Relaxed structures: F-43m GaSb(100) on I-42d CuInTe2(001)

2 cells of GaSb(100) on 1 of CuInTe2(001), with [001] along [100]; the film is strained by +1.6% and +1.6% in the plane and −1.5% along its normal. The learned potential PET-MAD placed the film on the substrate, for up to three pairs of terminations. DFT then relaxed up to 6 Å on each side of the interface, with the rest of the substrate held and the rest of the film rigid, and the same atoms of each slab alone.

The interface (8 Cu, 16 Ga, 8 In, 16 Sb and 16 Te atoms), relaxed in r2SCAN+rVV10:
64
Lattice="6.2088 0 0 0 6.2088 0 0 0 64" pbc="T T F"
Te 1.667 4.446 7.174
Cu 0.487 3.672 9.204
In 2.628 5.711 9.293
Te 1.563 1.746 10.61
Te 4.738 4.439 10.661
In 0.004 0.044 12.23
Cu 3.118 3.091 12.182
Te 4.444 1.552 13.757
Te 1.765 4.657 13.757
Cu 3.104 0 15.308
In 0 3.104 15.308
Te 1.552 1.34 16.859
Te 4.657 4.869 16.859
Cu 0 0 18.41
In 3.104 3.104 18.41
Te 4.869 1.552 19.96
Te 1.34 4.657 19.96
In 3.104 0 21.511
Cu 0 3.104 21.511
Te 1.552 1.765 23.062
Te 4.657 4.444 23.062
In 0 0 24.613
Cu 3.104 3.104 24.613
Te 4.444 1.552 26.164
Te 1.765 4.657 26.164
In 0.009 3.099 27.708
Cu 3.11 6.2 27.713
Te 1.558 1.338 29.262
Te 4.656 4.852 29.258
Cu 6.169 0.038 30.797
In 3.028 3.165 30.833
Sb 1.374 4.816 32.315
Te 4.733 1.475 32.375
Ga 0.055 3.154 33.895
Ga 3.046 6.142 33.882
Sb 1.558 1.551 35.385
Sb 4.646 4.647 35.388
Ga 6.199 0.003 36.883
Ga 3.091 3.109 36.895
Sb 4.646 1.555 38.392
Sb 1.542 4.66 38.392
Ga 3.094 0.003 39.897
Ga 6.198 3.107 39.897
Sb 1.542 1.555 41.402
Sb 4.646 4.66 41.402
Ga 6.198 0.003 42.907
Ga 3.094 3.107 42.907
Sb 4.646 1.555 44.412
Sb 1.542 4.66 44.412
Ga 3.094 0.003 45.917
Ga 6.198 3.107 45.917
Sb 1.542 1.555 47.422
Sb 4.646 4.66 47.422
Ga 6.198 0.003 48.928
Ga 3.094 3.107 48.928
Sb 4.646 1.555 50.433
Sb 1.542 4.66 50.433
Ga 0.001 3.125 51.943
Ga 3.077 6.197 51.944
Sb 1.55 1.567 53.471
Sb 4.653 4.671 53.473
Ga 5.798 0.425 54.858
Ga 3.519 2.702 54.858
Sb 4.612 1.522 56.834

The strained slab of F-43m GaSb(100) alone (16 Ga and 16 Sb atoms), relaxed in r2SCAN+rVV10:
32
Lattice="6.2088 0 0 0 6.2088 0 0 0 38.4" pbc="T T F"
Sb 0.954 5.244 7.037
Ga 0.423 3.434 8.729
Ga 2.763 5.774 8.73
Sb 1.635 1.554 10.141
Sb 4.645 4.562 10.141
Ga 6.18 0.018 11.622
Ga 3.094 3.105 11.715
Sb 4.642 1.559 13.176
Sb 1.538 4.663 13.176
Ga 3.09 0.007 14.681
Ga 6.194 3.111 14.681
Sb 1.538 1.559 16.186
Sb 4.642 4.663 16.186
Ga 6.194 0.007 17.691
Ga 3.09 3.111 17.691
Sb 4.642 1.559 19.196
Sb 1.538 4.663 19.196
Ga 3.09 0.007 20.701
Ga 6.194 3.111 20.701
Sb 1.538 1.559 22.207
Sb 4.642 4.663 22.207
Ga 6.194 0.007 23.712
Ga 3.09 3.111 23.712
Sb 4.642 1.559 25.217
Sb 1.538 4.663 25.217
Ga 6.206 3.129 26.727
Ga 3.073 6.201 26.728
Sb 1.546 1.571 28.256
Sb 4.649 4.675 28.257
Ga 5.794 0.429 29.642
Ga 3.515 2.706 29.642
Sb 4.608 1.525 31.618

The interface (8 Cu, 16 Ga, 8 In, 16 Sb and 16 Te atoms), relaxed in r2SCAN+rVV10:
64
Lattice="6.2088 0 0 0 6.2088 0 0 0 61.44" pbc="T T F"
Te 1.667 4.446 6.688
Cu 0.487 3.672 8.718
In 2.628 5.711 8.807
Te 1.563 1.746 10.124
Te 4.738 4.439 10.175
In 0.004 0.044 11.745
Cu 3.118 3.091 11.696
Te 4.444 1.552 13.271
Te 1.765 4.657 13.271
Cu 3.104 0 14.822
In 0 3.104 14.822
Te 1.552 1.34 16.373
Te 4.657 4.869 16.373
Cu 0 0 17.924
In 3.104 3.104 17.924
Te 4.869 1.552 19.475
Te 1.34 4.657 19.475
In 3.104 0 21.025
Cu 0 3.104 21.025
Te 1.552 1.765 22.576
Te 4.657 4.444 22.576
In 0 0 24.127
Cu 3.104 3.104 24.127
Te 4.444 1.552 25.678
Te 1.765 4.657 25.678
In 0.007 3.102 27.232
Cu 3.11 6.2 27.227
Te 1.587 1.37 28.787
Te 4.627 4.832 28.785
Cu 6.061 0.167 30.232
In 2.897 3.283 30.472
Ga 1.197 4.984 31.555
Te 4.723 1.496 31.939
Sb 0.167 3.382 33.47
Sb 2.823 6.033 33.453
Ga 1.518 1.604 34.954
Ga 4.593 4.696 34.958
Sb 6.138 0.069 36.447
Sb 3.05 3.155 36.468
Ga 4.594 1.611 37.966
Ga 1.49 4.716 37.966
Sb 3.042 0.059 39.471
Sb 6.146 3.163 39.471
Ga 1.49 1.611 40.976
Ga 4.594 4.716 40.976
Sb 6.146 0.059 42.481
Sb 3.042 3.163 42.481
Ga 4.594 1.611 43.987
Ga 1.49 4.716 43.987
Sb 3.042 0.059 45.492
Sb 6.146 3.163 45.492
Ga 1.49 1.611 46.997
Ga 4.594 4.716 46.997
Sb 6.146 0.059 48.502
Sb 3.042 3.163 48.502
Ga 4.594 1.611 50.007
Ga 1.49 4.716 50.007
Sb 3.05 0.061 51.502
Sb 6.143 3.155 51.501
Ga 1.491 1.609 53.053
Ga 4.594 4.712 53.053
Sb 2.831 3.372 54.641
Sb 0.161 6.042 54.641
Ga 4.602 1.603 54.727

The strained slab of F-43m GaSb(100) alone (16 Ga and 16 Sb atoms), relaxed in r2SCAN+rVV10:
32
Lattice="6.2088 0 0 0 6.2088 0 0 0 34.56" pbc="T T F"
Ga 1.469 4.739 6.519
Sb 3.24 0.301 6.614
Sb 5.906 2.967 6.614
Ga 1.466 1.632 8.23
Ga 4.571 4.736 8.23
Sb 6.125 0.077 9.762
Sb 3.017 3.185 9.762
Ga 4.57 1.63 11.259
Ga 1.465 4.734 11.259
Sb 3.018 0.077 12.764
Sb 6.122 3.182 12.764
Ga 1.465 1.63 14.269
Ga 4.57 4.734 14.269
Sb 6.122 0.077 15.774
Sb 3.018 3.182 15.774
Ga 4.57 1.63 17.279
Ga 1.465 4.734 17.279
Sb 3.018 0.077 18.784
Sb 6.122 3.182 18.784
Ga 1.465 1.63 20.289
Ga 4.57 4.734 20.289
Sb 6.122 0.077 21.795
Sb 3.018 3.182 21.795
Ga 4.57 1.63 23.3
Ga 1.465 4.734 23.3
Sb 3.026 0.079 24.795
Sb 6.119 3.174 24.794
Ga 1.467 1.628 26.346
Ga 4.57 4.73 26.345
Sb 2.807 3.39 27.933
Sb 0.137 6.06 27.933
Ga 4.578 1.621 28.02
